Relaxed structures from a DFT study of interstitial H near the interface of Hf0.5Zr0.5O2/SiO2 on Si(001)

They can include metastable forms and reference structures, such as a clean host or a free molecule. Learned potentials proposed many of the starting structures, and made any amorphous part.

A periodic cell (H5Hf17O130Si122Zr16, charge +1), relaxed in r2SCAN:
290
Lattice="10.8885 0 0 0 10.8885 0 1.0861 -0.355 38.0228" pbc="T T T"
O 2.867 2.742 0.115
O 8.331 8.118 0.165
Si 4.044 3.868 0.288
Si 9.464 9.285 0.258
Si 1.612 1.742 0.429
Si 2.029 7.076 0.381
Si 4.123 9.408 0.42
Si 7.215 6.983 0.505
Si 7.519 1.811 0.58
Si 9.194 3.587 0.604
Si 0.255 8.168 1.534
Si 2.846 0.066 1.621
Si 8.495 0.032 1.718
Si 5.685 2.798 1.657
Si 3.044 5.48 1.72
Si 5.648 8.211 1.745
Si 8.328 5.398 1.798
Si 0.117 2.78 1.853
Si 4.286 1.396 2.983
Si 9.802 6.812 2.996
Si 1.543 9.546 3
Si 1.574 4.176 3.072
Si 4.359 6.819 3.131
Si 7.047 9.587 3.052
Si 9.8 1.308 3.194
Si 6.942 4.12 3.161
Si 5.643 0.043 4.389
Si 8.363 2.72 4.442
Si 2.941 2.757 4.38
Si 0.229 5.508 4.443
Si 2.926 8.203 4.388
Si 8.419 8.181 4.371
Si 0.271 -0.037 4.496
Si 5.661 5.482 4.538
Si 1.62 1.389 5.792
Si 6.995 1.379 5.787
Si 4.265 4.098 5.806
Si 9.746 4.107 5.777
Si 1.582 6.861 5.788
Si 7.072 6.853 5.809
Si 9.748 9.514 5.8
Si 4.297 9.558 5.767
Si 8.375 0.012 7.12
Si 0.226 2.744 7.136
Si 5.649 2.746 7.144
Si 2.923 5.487 7.141
Si 5.675 8.207 7.142
Si 2.964 0.034 7.165
Si 8.406 5.465 7.168
Si 0.218 8.175 7.169
Si 4.327 1.395 8.53
Si 9.729 1.377 8.483
Si 1.574 4.13 8.499
Si 7.011 4.098 8.504
Si 4.307 6.825 8.499
Si 9.756 6.823 8.544
Si 1.582 9.545 8.506
Si 7.039 9.562 8.511
Si 11.068 -0.006 9.838
Si 2.966 2.799 9.845
Si 5.705 0.04 9.877
Si 8.359 2.722 9.859
Si 5.66 5.461 9.87
Si 11.109 5.458 9.893
Si 2.962 8.195 9.864
Si 8.379 8.192 9.887
Si 1.572 1.395 11.084
Si 9.694 4.099 11.206
Si 1.595 6.836 11.228
Si 7 6.831 11.233
Si 4.363 9.551 11.206
Si 7.039 1.374 11.297
Si 4.328 4.12 11.283
Si 9.717 9.553 11.278
Si 2.977 0.099 12.414
Si 11.07 2.67 12.445
Si 2.975 5.528 12.616
Si 8.35 5.476 12.588
Si 5.689 8.197 12.642
Si 11.12 8.189 12.592
Si 8.34 -0.023 12.71
Si 5.689 2.743 12.67
Si 1.538 4.055 13.724
Si 1.678 9.622 13.762
Si 4.291 1.324 13.943
Si 9.795 1.341 13.945
Si 9.742 6.83 13.948
Si 7.024 4.136 14.044
Si 4.263 6.933 14.058
Si 7.009 9.498 14.168
Si 2.635 2.528 15.075
Si 10.949 5.198 15.087
Si 0.569 0.2 15.181
Si 8.74 2.987 15.205
Si 3.288 8.784 15.236
Si 5.858 5.782 15.324
Si 5.101 10.413 15.258
Si 8.244 7.863 15.471
O 1.579 1.405 15.634
O 9.858 4.099 15.709
O 7.067 6.779 15.79
H 0.855 5.827 16.167
O 3.074 3.345 16.415
O 8.182 2.215 16.539
O 11.208 10.263 16.585
H 5.375 -0.041 16.659
O 5.112 5.427 16.734
O 2.495 8.654 16.704
O 8.912 8.127 16.963
Si 1.291 9.369 17.547
O 6.48 3.583 17.93
Si 7.862 2.746 18.029
Si 2.595 3.398 17.955
O 10.027 5.935 17.988
O 1.069 3.991 18.074
Si 5.306 4.673 18.136
Si 9.787 7.527 18.196
O 11.227 8.262 18.248
O 9.226 3.497 18.538
O 2.674 1.916 18.576
Si 10.507 4.519 18.63
O 3.822 4.227 18.654
O 1.976 10.265 18.713
O 7.455 1.536 18.997
O 5.92 5.608 19.317
Si 2.067 0.774 19.521
O 9.005 7.75 19.638
O 11.45 1.281 19.9
O 6.649 10.109 19.999
O 10.751 4.785 20.208
Si 7.526 0.576 20.275
O 9.117 0.263 20.471
Si 6.367 5.225 20.822
O 2.931 0.61 20.88
Si 10.387 1.041 21.063
O 7.826 4.601 21.108
Si 9.204 8.021 21.226
Hf 5.995 8.824 21.314
O 5.295 4.17 21.474
O 6.343 6.693 21.538
O 10.383 8.986 21.573
O 7.072 1.241 21.672
O 3.27 5.772 21.714
Zr 9.739 4.497 21.807
O 10.03 2.427 21.907
O 4.147 8.256 21.967
O 7.857 8.601 22.045
O 9.354 6.63 22.111
O 2.852 3.163 22.197
Si 3.902 4.375 22.231
O 1.549 7.689 22.196
O 11.049 0.306 22.358
Si 3.019 7.191 22.425
O 5.416 10.284 22.603
Hf 3.139 1.06 22.779
Zr 0.686 9.243 23.14
O 11.309 4.814 23.175
O 2.581 9.993 23.313
Zr 7.585 6.644 23.352
Hf 6.583 0.868 23.554
O 4.888 1.944 23.607
O 1.6 1.834 23.777
O 3.852 4.593 23.898
O 6.462 5.017 23.874
Hf 10.436 1.57 23.953
O 8.412 1.983 24.036
O 8.862 4.882 23.97
O 3.332 7.198 24.103
O 5.876 7.613 24.114
Hf 1.853 3.842 24.204
Zr 4.439 9.204 24.157
O 11.472 7.847 24.723
O 10.623 -0.232 24.785
Zr 10.431 6.034 24.772
O 8.719 7.468 24.836
O 6.249 10.16 24.921
Hf 5.036 5.934 25.037
O 3.711 0.332 25.136
Zr 7.525 3.625 25.068
O 10.985 3.091 25.293
O 1.388 5.482 25.514
O 6.578 1.686 25.581
Zr 4.534 2.215 25.767
O 2.696 3.033 25.961
O 5.588 4.033 26.003
Hf 2.142 7.329 26.059
O 3.704 8.765 26.091
O 6.7 6.282 26.386
O 3.758 6.044 26.575
O 8.627 9.755 26.583
O 9.777 5.999 26.664
Zr 6.829 -0.237 26.793
Hf 8.296 7.586 26.829
Hf 10.529 10.456 26.82
O 1.458 0.798 26.938
O 1.259 9.133 26.932
O 7.996 3.746 26.984
Zr 3.028 10.479 26.966
O 9.933 1.48 27.113
Hf 0.914 2.736 27.176
O 4.718 0.893 27.418
O 6.513 8.806 27.631
Zr 6.494 4.923 27.954
O 1.87 6.873 28.114
O 9.942 7.925 28.11
O 7.283 1.131 28.259
O 10.391 3.919 28.27
O 2.224 3.762 28.406
Hf 8.876 2.506 28.463
O 4.886 3.662 28.536
Zr 3.341 5.468 28.542
O 8.018 6.172 28.626
Hf 9.948 5.859 28.814
O 5.187 6.404 28.923
O 10.596 10.343 28.94
Zr 11.682 8.522 29.041
O 2.76 9.687 28.969
Zr 5.605 1.88 29.269
Hf 5.743 8.326 29.439
O 0.901 1.858 29.47
O 7.296 3.467 29.486
O 5.387 10.436 29.752
O 3.716 1.483 29.965
O 11.042 6.941 30.212
Hf 2.343 2.944 30.266
O 9.251 1.876 30.367
O 2.876 5.155 30.477
O 7.313 8.176 30.494
Hf 3.585 10.357 30.603
Zr 10.868 0.472 30.677
O 9.572 4.67 30.821
O 4.363 8.408 30.983
O 0.89 9.333 30.993
O 5.855 2.484 31.334
H 2.73 7.307 31.281
Zr 7.936 3.249 31.491
O 1.982 0.808 31.708
O 1.07 3.658 31.766
Si 10.6 4.509 32.046
Si 7.628 8.429 32.047
O 3.52 3.334 32.131
O 7.068 4.975 32.138
O 2.459 7.234 32.214
Hf 11.03 7.87 32.216
O 9.076 7.847 32.333
O 9.823 0.028 32.365
O 7.375 9.972 32.417
Si 4.856 2.568 32.613
Zr 2.562 5.086 32.585
O 7.809 1.716 32.736
O 11.271 5.833 32.688
O 3.267 9.813 32.811
O 6.435 7.618 32.916
Si 8.366 0.239 33.032
O 4.285 1.098 33.009
Si 2.773 0.45 33.105
O 4.718 5.94 33.06
Hf 4.216 8.007 33.096
O 9.773 3.616 33.156
Si 6.37 5.915 33.209
O 5.439 3.332 33.93
O 11.203 8.68 34.005
O 1.941 0.756 34.416
O 2.405 5.238 34.516
O 8.227 0.056 34.648
O 7.194 5.827 34.601
Si 9.991 3.438 34.822
O 3.366 7.626 34.82
O 11.519 2.877 35.137
O 8.792 2.503 35.323
O 9.252 7.467 35.312
O 3.48 2.562 35.39
O 9.645 4.914 35.373
Si 1.962 1.948 35.537
Si 5.11 2.814 35.471
Si 2.418 6.485 35.549
Si 10.739 8.152 35.459
O 6.193 1.584 35.602
Si 8.493 6.058 35.579
Si 7.804 1.25 35.662
O 11.809 7.002 35.849
O 5.443 3.833 36.694
O 10.794 9.256 36.669
O 1.88 1.269 36.998
O 2.909 5.932 36.98
O 7.867 6.004 37.068
O 8.158 0.801 37.155
H 5.859 9.626 37.23
H 10.758 3.642 37.288
O 4.127 7.923 37.939

A periodic cell (H5Hf17O130Si122Zr16, charge -1), relaxed in r2SCAN:
290
Lattice="10.8885 0 0 0 10.8885 0 1.0861 -0.355 38.0228" pbc="T T T"
O 2.858 2.732 0.174
O 8.315 8.106 0.232
Si 4.039 3.857 0.291
Si 9.46 9.261 0.266
Si 1.592 1.736 0.422
Si 2.001 7.04 0.384
Si 4.105 9.381 0.426
Si 7.515 1.788 0.535
Si 7.201 6.958 0.511
Si 9.186 3.576 0.6
Si 0.243 8.144 1.55
Si 2.826 0.05 1.617
Si 5.685 2.772 1.644
Si 8.483 0.02 1.709
Si 3.031 5.46 1.73
Si 8.313 5.374 1.809
Si 5.634 8.19 1.754
Si 0.099 2.763 1.861
Si 4.277 1.375 2.976
Si 9.788 6.79 3.006
Si 1.531 9.528 3.006
Si 1.562 4.155 3.078
Si 4.342 6.801 3.14
Si 7.037 9.573 3.05
Si 9.78 1.292 3.198
Si 6.929 4.09 3.164
Si 5.631 0.025 4.391
Si 2.933 2.734 4.381
Si 2.913 8.187 4.398
Si 8.406 8.164 4.375
Si 8.35 2.7 4.453
Si 0.218 5.487 4.452
Si 5.648 5.46 4.54
Si 0.256 10.834 4.499
Si 1.609 1.369 5.795
Si 6.981 1.358 5.796
Si 4.253 4.077 5.812
Si 9.736 4.088 5.787
Si 1.57 6.843 5.796
Si 7.06 6.832 5.812
Si 4.288 9.541 5.774
Si 9.736 9.495 5.806
Si 8.363 -0.008 7.128
Si 0.218 2.725 7.144
Si 2.912 5.468 7.149
Si 5.664 8.187 7.149
Si 2.953 0.016 7.172
Si 5.638 2.728 7.152
Si 8.395 5.448 7.175
Si 0.206 8.157 7.178
Si 4.314 1.379 8.54
Si 9.72 1.357 8.491
Si 1.563 4.112 8.51
Si 7.002 4.081 8.513
Si 4.297 6.806 8.507
Si 1.572 9.527 8.514
Si 7.029 9.542 8.522
Si 9.745 6.805 8.555
Si 11.059 -0.022 9.849
Si 5.695 0.025 9.886
Si 8.352 2.705 9.869
Si 2.955 2.782 9.86
Si 5.651 5.444 9.88
Si 11.099 5.44 9.906
Si 2.953 8.178 9.872
Si 8.37 8.174 9.9
Si 1.561 1.378 11.1
Si 9.686 4.079 11.221
Si 1.587 6.82 11.238
Si 6.99 6.812 11.247
Si 4.353 9.537 11.216
Si 7.03 1.359 11.307
Si 4.32 4.105 11.296
Si 9.71 9.535 11.29
Si 2.966 0.081 12.43
Si 11.063 2.653 12.466
Si 2.968 5.518 12.629
Si 8.338 5.454 12.604
Si 11.114 8.172 12.604
Si 8.334 -0.037 12.721
Si 5.683 2.73 12.683
Si 5.681 8.186 12.65
Si 1.537 4.042 13.739
Si 1.668 9.606 13.783
Si 4.284 1.311 13.953
Si 9.784 1.323 13.966
Si 9.735 6.811 13.954
Si 7.013 4.119 14.068
Si 4.255 6.93 14.07
Si 7.006 9.481 14.177
Si 2.635 2.52 15.096
Si 10.944 5.184 15.1
Si 0.56 0.184 15.206
Si 8.727 2.963 15.237
Si 5.845 5.777 15.338
Si 3.283 8.783 15.262
Si 5.103 10.405 15.267
Si 8.248 7.849 15.485
O 1.572 1.396 15.623
O 9.851 4.083 15.699
O 7.066 6.767 15.789
H 0.856 5.82 16.168
O 3.073 3.317 16.437
O 8.184 2.193 16.569
O 11.219 10.266 16.614
H 5.383 -0.045 16.664
O 5.073 5.446 16.73
O 2.508 8.678 16.731
O 8.929 8.124 16.955
Si 1.304 9.386 17.598
O 6.492 3.631 17.86
Si 2.593 3.386 17.988
O 10.036 5.936 17.966
Si 7.85 2.767 18.056
O 1.069 3.991 18.064
Si 5.304 4.695 18.141
Si 9.795 7.524 18.212
O 11.239 8.256 18.248
O 9.23 3.507 18.524
O 2.67 1.911 18.613
O 3.828 4.226 18.653
Si 10.512 4.529 18.651
O 1.986 10.28 18.755
O 7.382 1.602 19.042
O 5.927 5.639 19.291
Si 2.084 0.782 19.607
O 9.003 7.761 19.626
O 0.575 1.282 19.952
O 6.622 10.148 20.008
O 10.765 4.815 20.205
Si 7.506 0.607 20.307
O 9.11 0.314 20.4
Si 6.385 5.29 20.813
O 2.956 0.629 20.944
O 7.84 4.646 21.049
Si 10.353 1.067 21.085
Si 9.225 8.062 21.219
Hf 5.99 8.894 21.378
O 5.307 4.238 21.45
O 6.375 6.77 21.491
O 10.432 9.013 21.493
O 7.102 1.237 21.721
O 3.272 5.813 21.679
Zr 9.739 4.516 21.825
O 10.005 2.466 21.89
O 4.134 8.299 21.878
O 7.894 8.666 22.04
O 9.372 6.672 22.099
O 2.901 3.194 22.214
Si 3.923 4.433 22.234
O 1.553 7.727 22.179
O 10.938 0.317 22.396
Si 3.028 7.237 22.396
O 5.35 10.371 22.632
Hf 3.229 1.11 22.873
O 11.316 4.797 23.142
Zr 0.69 9.284 23.13
O 2.574 10.029 23.342
Zr 7.602 6.722 23.354
Hf 6.562 0.905 23.626
O 4.947 2.045 23.628
O 1.599 1.84 23.74
O 6.467 5.117 23.812
O 3.855 4.694 23.878
O 8.868 4.903 23.919
Hf 10.444 1.593 24.017
O 8.414 2.011 24.044
O 3.347 7.265 24.067
O 5.875 7.69 24.06
Hf 1.894 3.847 24.2
Zr 4.416 9.267 24.197
Zr 10.446 6.05 24.729
O 11.462 7.886 24.692
O 10.643 -0.219 24.805
O 8.729 7.481 24.835
O 6.27 10.164 24.933
Zr 7.511 3.659 25
Hf 5.039 6.006 25.022
O 3.762 0.403 25.148
O 11.039 3.121 25.307
O 1.427 5.52 25.414
O 6.578 1.704 25.628
O 2.745 3.056 25.935
O 5.618 4.116 25.89
Hf 2.098 7.347 26.041
Zr 4.621 2.28 26.073
O 3.68 8.78 26.076
O 6.713 6.287 26.357
O 9.854 6.039 26.616
O 3.756 6.122 26.595
O 8.634 9.717 26.598
Hf 10.515 10.458 26.843
Zr 6.799 10.577 26.846
O 1.488 0.817 26.906
O 8.055 3.713 26.893
Hf 8.317 7.56 26.866
O 1.262 9.13 26.956
Zr 3.023 10.475 26.985
O 9.975 1.49 27.08
Hf 1.001 2.763 27.211
O 4.811 0.648 27.46
O 6.496 8.729 27.667
Zr 6.526 4.824 27.873
O 1.54 6.729 27.984
O 5.089 3.174 28.082
O 10.441 3.928 28.238
O 9.926 7.953 28.165
O 7.405 1.042 28.253
Hf 8.918 2.51 28.426
O 2.338 3.84 28.387
O 8.111 6.067 28.529
Zr 3.278 5.739 28.598
Hf 10.069 5.881 28.771
H 3.62 7.699 28.899
O 10.606 10.367 28.939
O 5.328 6.115 28.973
O 2.662 9.9 29.016
Zr 11.702 8.548 29.066
Zr 5.708 1.692 29.317
O 0.967 1.907 29.408
Hf 5.598 8.157 29.412
O 7.301 3.424 29.453
O 5.416 10.446 29.761
O 3.774 1.533 29.996
O 11.111 6.949 30.236
O 9.301 1.913 30.337
Hf 2.405 3.005 30.251
O 2.959 5.13 30.475
O 7.212 8.049 30.464
Hf 3.615 10.394 30.634
Zr 10.915 0.527 30.659
O 9.556 4.689 30.802
O 11.763 9.383 31
O 4.439 8.527 31.075
O 5.844 2.555 31.333
Zr 7.925 3.29 31.457
O 1.979 0.883 31.703
O 1.064 3.72 31.692
Si 10.586 4.523 32.02
Si 7.655 8.4 31.966
O 3.49 3.384 32.181
O 7.09 4.987 32.185
O 9.14 7.887 32.231
Hf 11.128 7.877 32.215
O 7.467 9.98 32.278
O 9.89 0.138 32.374
O 2.384 7.243 32.376
Si 4.834 2.622 32.605
Zr 2.512 5.208 32.553
O 7.804 1.729 32.685
O 11.212 5.826 32.729
O 3.192 9.863 32.845
O 6.512 7.642 32.933
Si 8.391 0.255 32.956
O 4.28 1.137 33.008
Si 2.757 0.507 33.097
O 9.79 3.601 33.142
O 4.731 5.979 33.062
Hf 4.051 7.989 33.066
Si 6.376 5.983 33.206
O 5.441 3.342 33.946
O 11.163 8.719 34.03
O 1.926 0.818 34.414
O 2.43 5.217 34.531
O 8.195 0.057 34.583
O 7.164 5.831 34.635
Si 9.986 3.446 34.791
O 3.403 7.644 34.951
O 11.51 2.914 35.179
O 8.806 2.489 35.315
O 3.489 2.57 35.449
O 9.618 4.902 35.382
O 9.242 7.46 35.362
Si 1.957 1.989 35.535
Si 5.116 2.823 35.463
Si 2.433 6.476 35.542
Si 10.739 8.136 35.454
Si 7.806 1.239 35.609
O 6.199 1.595 35.627
Si 8.472 6.052 35.574
O 11.809 6.988 35.853
O 5.442 3.824 36.719
O 10.789 9.228 36.699
O 1.862 1.294 37.005
O 2.857 5.891 37.012
O 8.172 0.777 37.116
O 7.866 5.981 37.088
H 5.842 9.597 37.24
H 10.773 3.666 37.308
O 4.109 7.889 37.986

A periodic cell (H5Hf17O130Si122Zr16, charge -1), relaxed in r2SCAN:
290
Lattice="10.8885 0 0 0 10.8885 0 1.0861 -0.355 38.0228" pbc="T T T"
O 2.873 2.733 0.19
O 8.332 8.116 0.234
Si 4.057 3.854 0.306
Si 9.483 9.265 0.265
Si 1.609 1.733 0.436
Si 2.021 7.04 0.393
Si 4.121 9.385 0.435
Si 7.223 6.964 0.513
Si 7.537 1.792 0.557
Si 9.204 3.58 0.615
Si 2.843 0.05 1.631
Si 0.26 8.145 1.555
Si 8.506 0.02 1.72
Si 5.701 2.772 1.659
Si 3.05 5.462 1.742
Si 8.329 5.38 1.817
Si 5.652 8.192 1.759
Si 0.117 2.764 1.873
Si 4.292 1.377 2.989
Si 9.803 6.795 3.014
Si 1.544 9.529 3.015
Si 1.577 4.158 3.088
Si 4.358 6.806 3.148
Si 7.053 9.575 3.057
Si 9.796 1.294 3.21
Si 6.944 4.097 3.173
Si 5.646 0.026 4.399
Si 2.945 2.737 4.392
Si 2.926 8.19 4.406
Si 8.418 8.167 4.384
Si 8.363 2.704 4.461
Si 0.23 5.49 4.46
Si 5.66 5.464 4.55
Si 0.27 10.836 4.51
Si 1.619 1.373 5.805
Si 6.992 1.363 5.804
Si 4.263 4.082 5.821
Si 9.746 4.092 5.795
Si 1.58 6.846 5.805
Si 7.071 6.837 5.821
Si 4.298 9.544 5.783
Si 9.746 9.499 5.815
Si 8.372 -0.004 7.137
Si 2.962 0.019 7.18
Si 0.226 2.728 7.153
Si 5.646 2.731 7.16
Si 2.92 5.471 7.157
Si 8.403 5.451 7.184
Si 0.215 8.16 7.186
Si 5.673 8.19 7.158
Si 4.32 1.384 8.548
Si 9.726 1.362 8.5
Si 1.569 4.116 8.518
Si 7.008 4.085 8.521
Si 4.303 6.811 8.515
Si 1.577 9.532 8.522
Si 7.035 9.548 8.529
Si 9.751 6.81 8.562
Si 5.699 0.029 9.894
Si 11.064 -0.019 9.857
Si 8.355 2.709 9.877
Si 2.959 2.786 9.868
Si 5.655 5.448 9.888
Si 11.102 5.443 9.913
Si 2.956 8.182 9.881
Si 8.374 8.178 9.906
Si 1.563 1.383 11.108
Si 9.687 4.085 11.228
Si 1.588 6.824 11.245
Si 4.354 9.543 11.223
Si 7.032 1.363 11.315
Si 4.322 4.11 11.303
Si 6.992 6.818 11.253
Si 9.711 9.54 11.298
Si 2.966 0.086 12.439
Si 11.061 2.657 12.473
Si 2.967 5.521 12.635
Si 8.338 5.46 12.61
Si 11.113 8.174 12.612
Si 8.332 -0.034 12.727
Si 5.682 2.734 12.69
Si 5.679 8.191 12.655
Si 1.533 4.047 13.745
Si 1.665 9.61 13.788
Si 4.282 1.317 13.963
Si 9.779 1.328 13.973
Si 9.731 6.816 13.964
Si 7.009 4.127 14.071
Si 4.25 6.938 14.073
Si 7 9.486 14.183
Si 2.627 2.522 15.103
Si 10.94 5.187 15.108
Si 0.553 0.185 15.21
Si 8.72 2.971 15.24
Si 5.836 5.782 15.341
Si 3.277 8.788 15.271
Si 5.098 10.409 15.276
Si 8.238 7.852 15.491
O 1.566 1.395 15.627
O 9.848 4.085 15.705
O 7.056 6.77 15.799
H 0.854 5.821 16.177
O 3.052 3.318 16.447
O 8.164 2.204 16.569
O 11.209 10.267 16.618
H 5.382 -0.043 16.673
O 5.049 5.45 16.726
O 2.498 8.681 16.738
O 8.916 8.134 16.96
Si 1.292 9.386 17.604
O 6.468 3.643 17.862
Si 2.566 3.388 17.997
O 10.018 5.941 17.961
Si 7.825 2.777 18.054
O 1.043 3.994 18.075
Si 5.274 4.701 18.138
Si 9.78 7.528 18.215
O 11.225 8.257 18.253
O 9.203 3.516 18.528
O 2.639 1.915 18.627
O 3.801 4.23 18.655
Si 10.486 4.537 18.655
O 1.971 10.281 18.762
O 7.354 1.609 19.035
O 5.884 5.65 19.29
Si 2.057 0.782 19.617
O 8.984 7.757 19.627
O 11.434 1.268 19.965
O 6.583 10.158 19.995
O 10.726 4.826 20.21
Si 7.477 0.61 20.296
O 9.077 0.301 20.384
Si 6.331 5.298 20.813
O 2.929 0.633 20.955
O 7.785 4.656 21.049
Si 10.309 1.06 21.086
Si 9.195 8.059 21.222
Hf 5.954 8.907 21.367
O 5.26 4.246 21.459
O 6.318 6.776 21.494
O 10.396 9.015 21.5
O 7.083 1.244 21.711
O 3.235 5.821 21.691
Zr 9.682 4.5 21.816
O 9.947 2.46 21.874
O 4.099 8.312 21.892
O 7.854 8.663 22.023
O 9.337 6.671 22.108
O 2.852 3.208 22.229
O 1.516 7.738 22.184
Si 3.881 4.442 22.255
O 10.876 0.318 22.411
Si 2.99 7.247 22.399
O 5.325 10.385 22.62
Hf 3.197 1.123 22.883
O 11.25 4.758 23.139
Zr 11.542 9.3 23.136
Zr 7.547 6.72 23.344
O 2.541 10.037 23.355
Hf 6.525 0.937 23.611
O 4.914 2.072 23.6
O 1.556 1.835 23.743
O 6.407 5.128 23.844
O 3.807 4.703 23.898
O 8.805 4.907 23.906
Hf 10.403 1.584 24.04
O 8.377 2.031 24.063
O 3.302 7.273 24.071
O 5.831 7.696 24.068
Hf 1.844 3.842 24.205
Zr 4.395 9.278 24.185
Zr 10.389 6.058 24.69
O 11.4 7.9 24.683
O 10.634 -0.216 24.837
O 8.672 7.504 24.809
O 6.254 10.192 24.914
Zr 7.461 3.685 25.03
O 3.754 0.427 25.138
Hf 4.985 6.03 25.052
O 11.002 3.099 25.334
O 1.373 5.531 25.357
O 6.528 1.744 25.625
O 5.559 4.154 25.931
O 2.701 3.063 25.955
Hf 2.053 7.345 25.994
Zr 4.586 2.322 26.114
O 3.681 8.777 26.064
O 6.655 6.324 26.38
O 9.756 6.013 26.561
O 3.687 6.157 26.631
O 8.61 9.754 26.573
Hf 8.294 7.598 26.842
Zr 6.787 10.623 26.818
O 1.466 0.798 26.92
O 7.973 3.753 26.932
Hf 10.508 10.416 26.887
O 1.289 9.106 26.955
Zr 3.026 10.483 26.952
O 9.956 1.46 27.143
Hf 0.967 2.742 27.234
O 4.796 0.674 27.471
O 6.503 8.784 27.669
Zr 6.461 4.908 27.915
O 1.362 6.613 27.864
O 5.055 3.212 28.129
O 9.933 7.978 28.079
O 7.376 1.072 28.248
O 10.408 3.935 28.224
Hf 8.884 2.537 28.431
O 2.277 3.854 28.421
O 8.072 6.112 28.535
Zr 3.124 5.765 28.635
Hf 10.063 5.912 28.699
O 5.185 6.319 28.93
O 2.779 9.85 28.955
O 10.675 10.319 28.963
Zr 0.931 8.477 29.055
Zr 5.708 1.717 29.333
O 0.976 1.891 29.422
O 7.275 3.448 29.482
H 2.788 7.513 29.473
Hf 5.737 8.265 29.483
O 5.452 10.446 29.803
O 3.782 1.499 30.008
O 11.063 6.947 30.212
O 9.294 1.889 30.322
Hf 2.423 2.978 30.277
O 3.024 5.045 30.506
O 7.348 8.113 30.471
Zr 10.934 0.506 30.649
Hf 3.608 10.366 30.632
O 9.562 4.656 30.817
O 0.995 9.356 30.992
O 4.471 8.504 31.061
O 5.855 2.53 31.36
Zr 7.947 3.276 31.467
O 2.009 0.86 31.714
O 1.079 3.693 31.704
Si 10.604 4.506 32.023
Si 7.726 8.404 32.015
O 3.492 3.33 32.236
O 7.111 4.972 32.186
Hf 11.191 7.868 32.202
O 9.199 7.879 32.284
O 7.498 9.97 32.341
O 9.921 0.112 32.373
O 2.422 7.209 32.377
Si 4.853 2.59 32.637
Zr 2.536 5.171 32.567
O 7.842 1.721 32.708
O 11.25 5.814 32.711
O 3.219 9.835 32.848
O 6.55 7.62 32.91
Si 8.435 0.253 32.984
O 4.315 1.101 33.043
Si 2.787 0.481 33.109
O 4.767 5.962 33.083
Hf 4.076 7.963 33.068
O 9.819 3.597 33.164
Si 6.41 5.967 33.212
O 5.472 3.323 33.965
O 11.221 8.702 34.025
O 1.952 0.798 34.425
O 2.455 5.204 34.545
O 8.26 0.065 34.613
O 7.21 5.829 34.633
Si 10.019 3.445 34.81
O 3.434 7.631 34.953
O 11.541 2.901 35.192
O 8.832 2.503 35.345
O 9.663 4.907 35.396
O 9.279 7.464 35.361
Si 1.985 1.971 35.546
O 3.519 2.548 35.466
Si 5.145 2.807 35.482
Si 10.78 8.134 35.45
Si 7.844 1.243 35.633
O 6.233 1.584 35.647
Si 8.513 6.054 35.578
Si 2.463 6.466 35.551
O 11.842 6.985 35.865
O 5.466 3.815 36.734
O 10.821 9.227 36.697
O 1.885 1.279 37.018
O 2.888 5.886 37.022
O 8.203 0.777 37.139
O 7.897 5.988 37.087
H 5.856 9.603 37.25
H 10.791 3.664 37.321
O 4.124 7.893 37.995
